Relaxed structures: C2/c MgGeO3(110) on P-3m1 SrMg2As2(0001)

3 cells of MgGeO3(110) on 6 of SrMg2As2(0001), with [1-1-2] along [11-20]; the film is strained by +2.9% and −1.9% in the plane and +0.1% along its normal. The learned potential PET-MAD placed the film on the substrate, for up to three pairs of terminations. DFT then relaxed up to 6 Å on each side of the interface, with the rest of the substrate held and the rest of the film rigid, and the same atoms of each slab alone.

The interface (36 As, 36 Ge, 72 Mg, 108 O and 18 Sr atoms), relaxed in r2SCAN+rVV10:
270
Lattice="-8.804 0 0 2.201 -11.4367 0 0 0 56" pbc="T T F"
Mg -4.406 -10.162 7.577
Mg -0.004 -10.162 7.577
Mg -6.607 -6.35 7.577
Mg -2.205 -6.35 7.577
Mg -4.406 -2.538 7.577
Mg -0.004 -2.538 7.577
As -6.606 -8.893 8.163
As -2.204 -8.893 8.163
As -4.405 -5.081 8.163
As -0.003 -5.081 8.163
As -6.606 -1.269 8.163
As -2.204 -1.269 8.163
Sr -6.602 -11.432 10.174
Sr -2.2 -11.432 10.174
Sr -4.401 -7.62 10.174
Sr 0.001 -7.62 10.174
Sr -6.602 -3.808 10.174
Sr -2.2 -3.808 10.174
As -4.402 -10.166 12.093
As 0 -10.166 12.093
As -6.603 -6.354 12.093
As -2.201 -6.354 12.093
As -4.402 -2.542 12.093
As 0 -2.542 12.093
Mg -6.603 -8.895 12.899
Mg -2.201 -8.895 12.899
Mg -4.402 -5.083 12.899
Mg 0 -5.083 12.899
Mg -6.603 -1.271 12.899
Mg -2.201 -1.271 12.899
Mg -4.402 -10.166 14.798
Mg 0 -10.166 14.798
Mg -6.603 -6.354 14.798
Mg -2.201 -6.354 14.798
Mg -4.402 -2.542 14.798
Mg 0 -2.542 14.798
As -6.603 -8.895 15.604
As -2.201 -8.895 15.604
As -4.402 -5.083 15.604
As 0 -5.083 15.604
As -6.603 -1.271 15.604
As -2.201 -1.271 15.604
Sr -4.402 -7.625 17.543
Sr 0 -7.625 17.543
Sr -6.603 -3.812 17.543
Sr -2.201 -3.812 17.543
Sr -4.402 0 17.543
Sr 0 0 17.543
As -4.402 -10.166 19.481
As 0 -10.166 19.481
As -6.603 -6.354 19.481
As -2.201 -6.354 19.481
As -4.402 -2.542 19.481
As 0 -2.542 19.481
Mg -6.603 -8.895 20.288
Mg -2.201 -8.895 20.288
Mg -4.402 -5.083 20.288
Mg 0 -5.083 20.288
Mg -6.603 -1.271 20.288
Mg -2.201 -1.271 20.288
Mg -4.402 -10.166 22.186
Mg 0 -10.166 22.186
Mg -6.603 -6.354 22.186
Mg -2.201 -6.354 22.186
Mg -4.402 -2.542 22.186
Mg 0 -2.542 22.186
As -6.584 -8.891 22.988
As -2.171 -8.907 23.018
As -4.408 -5.083 22.989
As -0.026 -5.091 23.002
As -6.587 -1.268 22.983
As -2.205 -1.278 22.998
Sr -6.574 -11.413 24.912
Sr -4.287 -7.614 24.892
Sr -6.663 -3.78 24.915
Sr -4.365 -0.075 24.935
Sr 0.077 -7.647 25.004
Sr -2.313 -3.865 24.983
As -6.537 -6.31 26.655
As -0.32 -2.52 26.67
As -4.101 -10.329 26.912
As 0.474 -10.07 27.153
As -2.115 -6.407 27.279
As -4.707 -2.605 27.304
Mg -5.971 -8.72 27.483
Mg 0.164 -5.003 27.571
Mg -7.112 -1.385 27.609
Mg -1.881 -9.056 27.789
Mg -4.518 -5.211 27.785
Mg -2.463 -1.195 27.837
O -5.561 -8.176 29.369
O -0.143 -4.392 29.416
O -3.611 -0.484 29.388
Mg -2.036 -4.917 29.705
Mg 1.38 -8.647 29.841
O -4.118 -5.586 29.836
O -7.461 -1.751 29.793
Mg -5.418 -1.065 29.804
O -0.521 -9.248 30.071
Ge -4.539 -7.224 30.359
Ge -8.007 -3.327 30.358
Ge -0.649 -10.915 30.532
O -4.129 -10.905 30.611
O 0.807 -6.967 30.628
O -2.715 -3.234 30.559
O -3.094 -8.211 30.906
O -6.629 -4.376 30.953
Mg -4.569 -3.887 30.973
O -1.431 -0.575 30.981
Mg -8.175 -0.073 30.963
Mg -1.016 -7.61 31.086
O -6.779 -9.664 31.477
O -1.676 -5.799 31.488
O -5.178 -2.042 31.531
Ge -3.35 -9.842 31.702
Ge -7.063 -5.992 31.68
Ge -1.857 -2.225 31.664
O -5.46 -6.856 31.895
O -0.197 -2.977 31.857
O -1.732 -10.688 31.99
O -0.214 -8.44 32.848
O -3.904 -4.632 32.819
O -7.52 -0.813 32.813
Ge 1.377 -9.298 33.028
Ge -2.319 -5.471 33.036
Ge -5.933 -1.671 33.024
O -4.125 -9.498 33.195
O 1.01 -5.665 33.199
O -2.616 -1.887 33.171
O 1.048 -10.935 33.721
O -2.623 -7.132 33.695
O -6.3 -3.301 33.714
Mg -4.713 -7.661 33.84
Mg 0.435 -3.841 33.842
Mg -3.233 -0.051 33.863
O -6.617 -8.365 34.247
O -1.489 -4.544 34.245
Ge -1.264 -8.186 34.286
Ge -4.942 -4.359 34.269
O -5.145 -0.744 34.262
Ge -8.583 -0.553 34.255
O -1.731 -9.758 34.734
O -5.397 -5.941 34.711
O -0.254 -2.127 34.7
Mg -3.618 -10.306 35.014
Mg -7.286 -6.494 35.014
Mg -2.151 -2.682 35.014
O -5.546 -11.034 35.439
O -0.411 -7.221 35.439
O -4.079 -3.409 35.439
O -4.332 -8.474 35.749
O 0.803 -4.662 35.749
O -2.865 -0.849 35.749
Mg -6.26 -9.2 36.173
Mg -1.124 -5.388 36.173
Mg -4.792 -1.575 36.173
O 0.647 -9.797 36.508
O -3.021 -5.985 36.508
O -6.69 -2.173 36.508
O -3.255 -11.139 36.909
O -6.924 -7.327 36.909
O -1.788 -3.514 36.909
Ge 0.162 -11.365 36.965
Ge -3.507 -7.552 36.965
Ge -7.175 -3.74 36.965
Mg -0.043 -8.042 37.31
Mg -3.712 -4.23 37.31
Mg -7.38 -0.418 37.31
O -2.118 -8.604 37.495
O -5.786 -4.792 37.495
O -0.65 -0.98 37.495
O -5.73 -9.973 37.976
O -0.594 -6.16 37.976
O -4.262 -2.348 37.976
Ge -2.481 -10.237 38.18
Ge -6.149 -6.425 38.18
Ge -1.014 -2.612 38.18
O -0.887 -11.096 38.422
O -4.556 -7.284 38.422
O 0.58 -3.471 38.422
O 0.696 -8.789 39.224
O -2.973 -4.977 39.224
O -6.641 -1.165 39.224
Ge -6.515 -9.649 39.464
Ge -1.379 -5.836 39.464
Ge -5.048 -2.024 39.464
O -3.267 -9.915 39.668
O -6.935 -6.102 39.668
O -1.8 -2.29 39.668
O 1.925 -11.28 40.152
O -1.743 -7.468 40.152
O -5.411 -3.656 40.152
Mg -3.816 -8.033 40.337
Mg -7.485 -4.22 40.337
Mg -2.349 -0.408 40.337
O -5.74 -8.75 40.737
Ge -0.355 -8.521 40.679
O -0.605 -4.938 40.737
Ge -4.023 -4.709 40.679
O -4.273 -1.125 40.737
Ge -7.692 -0.897 40.679
O -0.839 -10.089 41.138
O -4.507 -6.277 41.138
O -8.176 -2.464 41.138
Mg -2.735 -10.687 41.472
Mg -6.404 -6.875 41.472
Mg -1.268 -3.063 41.472
O -4.663 -11.415 41.897
O 0.472 -7.603 41.897
O -3.196 -3.791 41.897
O -3.449 -8.855 42.207
O -7.118 -5.043 42.207
O -1.982 -1.231 42.207
Mg -5.377 -9.581 42.632
Mg -0.241 -5.769 42.632
Mg -3.91 -1.957 42.632
O 1.53 -10.178 42.966
O -2.139 -6.366 42.966
O -5.807 -2.554 42.966
Ge -2.603 -7.932 43.397
O -6.051 -7.734 43.383
Ge -6.271 -4.12 43.397
O -0.915 -3.922 43.383
Ge -1.135 -0.308 43.397
O -4.583 -0.11 43.383
Mg 0.85 -8.447 43.822
Mg -2.818 -4.634 43.822
Mg -6.487 -0.822 43.822
O -1.236 -8.982 43.942
O -4.904 -5.17 43.942
O 0.232 -1.358 43.942
O -4.891 -10.436 44.461
O 0.244 -6.623 44.461
O -3.424 -2.811 44.461
Ge -1.586 -10.618 44.613
Ge -5.255 -6.806 44.613
Ge -0.119 -2.994 44.613
O -3.672 -7.665 44.823
O -7.34 -3.852 44.823
O -2.204 -0.04 44.823
O 1.567 -9.309 45.795
O -2.101 -5.497 45.795
O -5.77 -1.685 45.795
Ge -5.608 -10.122 45.993
Ge -0.472 -6.31 45.993
Ge -4.141 -2.498 45.993
O -2.334 -10.257 46.108
O -6.002 -6.445 46.108
O -0.866 -2.633 46.108
Mg -2.931 -8.354 46.623
Mg -6.6 -4.542 46.623
Mg -1.464 -0.73 46.623
O -0.842 -7.918 46.759
O -4.51 -4.106 46.759
O -8.178 -0.294 46.759
O -4.706 -9.121 47.057
O 0.43 -5.309 47.057
O -3.239 -1.496 47.057
Ge 0.579 -8.969 47.336
Ge -3.09 -5.157 47.336
Ge -6.758 -1.345 47.336
Mg -1.873 -11.317 47.716
O -0.02 -10.551 47.735
Mg -5.542 -7.505 47.716
O -3.688 -6.739 47.735
Mg -0.406 -3.693 47.716
O -7.357 -2.927 47.735
O -7.238 -8.092 48.388
O -2.102 -4.28 48.388
O -5.771 -0.468 48.388

The strained slab of C2/c MgGeO3(110) alone (36 Ge, 36 Mg and 108 O atoms), relaxed in r2SCAN+rVV10:
180
Lattice="-8.804 0 0 2.201 -11.4367 0 0 0 33.6" pbc="T T F"
O -5.393 -8.053 7.236
O -0.258 -4.241 7.236
O -3.926 -0.429 7.236
O -0.149 -9.399 7.89
Mg -7.095 -8.631 7.9
O -3.818 -5.587 7.891
Mg -1.959 -4.819 7.9
O -7.486 -1.775 7.891
Mg -5.627 -1.007 7.9
Ge -0.743 -10.982 8.29
Ge -4.411 -7.17 8.289
Ge -8.079 -3.358 8.289
O -4.259 -10.829 8.572
O 0.877 -7.016 8.572
O -2.791 -3.204 8.572
O -2.985 -8.217 8.86
O -6.653 -4.405 8.86
O -1.518 -0.593 8.859
Mg -0.894 -7.782 9.01
Mg -4.563 -3.97 9.01
Mg -8.231 -0.157 9.01
O -6.636 -9.692 9.515
O -1.5 -5.88 9.515
O -5.168 -2.068 9.515
Ge -3.356 -9.823 9.63
Ge -7.024 -6.011 9.63
Ge -1.889 -2.198 9.63
O -1.727 -10.635 9.833
O -5.395 -6.823 9.833
O -0.259 -3.011 9.832
O -0.163 -8.486 10.813
O -3.832 -4.674 10.813
O -7.5 -0.862 10.813
Ge 1.427 -9.335 11.017
Ge -2.242 -5.523 11.017
Ge -5.91 -1.71 11.017
O -4.071 -9.499 11.159
O 1.065 -5.687 11.159
O -2.603 -1.875 11.159
O 1.083 -10.974 11.684
O -2.586 -7.162 11.684
O -6.254 -3.35 11.684
Mg -4.679 -7.679 11.801
Mg 0.457 -3.866 11.801
Mg -3.211 -0.054 11.8
O -6.584 -8.383 12.229
O -1.448 -4.57 12.229
O -5.117 -0.758 12.229
Ge -1.221 -8.211 12.25
Ge -4.889 -4.399 12.25
Ge -8.557 -0.587 12.25
O -1.688 -9.785 12.693
O -5.357 -5.973 12.693
O -0.221 -2.16 12.693
Mg -3.583 -10.322 12.982
Mg -7.252 -6.509 12.982
Mg -2.116 -2.697 12.982
O -5.512 -11.049 13.407
O -0.376 -7.237 13.407
O -4.044 -3.425 13.407
O -4.298 -8.489 13.717
O 0.838 -4.677 13.717
O -2.83 -0.865 13.717
Mg -6.225 -9.215 14.142
Mg -1.089 -5.403 14.142
Mg -4.758 -1.591 14.142
O 0.682 -9.812 14.476
O -2.987 -6 14.476
O -6.655 -2.188 14.476
Ge 0.196 -11.38 14.934
O -3.221 -11.154 14.877
Ge -3.472 -7.568 14.934
O -6.889 -7.342 14.877
Ge -7.141 -3.756 14.934
O -1.754 -3.53 14.877
Mg -0.009 -8.058 15.278
Mg -3.677 -4.245 15.278
Mg -7.346 -0.433 15.278
O -2.083 -8.62 15.463
O -5.752 -4.807 15.463
O -0.616 -0.995 15.463
O -5.695 -9.988 15.945
O -0.559 -6.176 15.945
O -4.228 -2.364 15.945
Ge -2.446 -10.252 16.148
Ge -6.115 -6.44 16.148
Ge -0.979 -2.628 16.148
O -0.853 -11.111 16.39
O -4.521 -7.299 16.39
O 0.615 -3.487 16.39
O 0.73 -8.805 17.192
O -2.938 -4.992 17.192
O -6.607 -1.18 17.192
Ge -6.481 -9.664 17.432
Ge -1.345 -5.852 17.432
Ge -5.013 -2.039 17.432
O -3.232 -9.93 17.637
O -6.901 -6.118 17.637
O -1.765 -2.306 17.637
O 1.96 -11.296 18.12
O -1.709 -7.483 18.12
O -5.377 -3.671 18.12
Mg -3.782 -8.048 18.305
Mg -7.45 -4.236 18.305
Mg -2.314 -0.424 18.305
Ge -0.32 -8.537 18.648
Ge -3.989 -4.725 18.648
Ge -7.657 -0.912 18.648
O -5.706 -8.765 18.705
O -0.57 -4.953 18.705
O -4.239 -1.141 18.705
O -0.805 -10.104 19.106
O -4.473 -6.292 19.106
O -8.141 -2.48 19.106
Mg -2.701 -10.703 19.44
Mg -6.369 -6.891 19.44
Mg -1.233 -3.078 19.44
O -4.629 -11.43 19.865
O 0.507 -7.618 19.865
O -3.162 -3.806 19.865
O -3.415 -8.87 20.175
O -7.083 -5.058 20.175
O -1.948 -1.246 20.175
Mg -5.342 -9.597 20.6
Mg -0.207 -5.784 20.6
Mg -3.875 -1.972 20.6
O 1.564 -10.194 20.934
O -2.104 -6.381 20.934
O -5.772 -2.569 20.934
Ge -2.568 -7.948 21.366
O -6.016 -7.75 21.352
Ge -6.236 -4.135 21.366
O -0.881 -3.937 21.352
Ge -1.101 -0.323 21.366
O -4.549 -0.125 21.352
Mg 0.884 -8.462 21.791
Mg -2.784 -4.65 21.791
Mg -6.452 -0.838 21.791
O -1.201 -8.998 21.91
O -4.869 -5.185 21.91
O -8.538 -1.373 21.91
O -4.857 -10.451 22.429
O 0.279 -6.639 22.429
O -3.39 -2.826 22.429
Ge -1.552 -10.634 22.581
Ge -5.22 -6.821 22.581
Ge -0.085 -3.009 22.581
O -3.637 -7.68 22.791
O -7.305 -3.868 22.791
O -2.17 -0.055 22.791
O 1.601 -9.325 23.763
O -2.067 -5.512 23.763
O -5.735 -1.7 23.763
Ge -5.573 -10.138 23.962
Ge -0.438 -6.325 23.962
Ge -4.106 -2.513 23.962
O -2.299 -10.273 24.076
O -5.968 -6.46 24.076
O -0.832 -2.648 24.076
Mg -2.897 -8.37 24.592
Mg -6.565 -4.558 24.592
Mg -1.429 -0.745 24.592
O -0.807 -7.934 24.727
O -4.476 -4.121 24.727
O -8.144 -0.309 24.727
O -4.671 -9.136 25.026
O 0.464 -5.324 25.026
O -3.204 -1.512 25.026
Ge 0.613 -8.985 25.304
Ge -3.055 -5.173 25.304
Ge -6.724 -1.36 25.304
Mg -1.839 -11.332 25.684
O 0.014 -10.566 25.703
Mg -5.507 -7.52 25.684
O -3.654 -6.754 25.703
Mg -0.372 -3.708 25.684
O -7.322 -2.942 25.703
O -7.204 -8.108 26.356
O -2.068 -4.295 26.356
O -5.736 -0.483 26.356
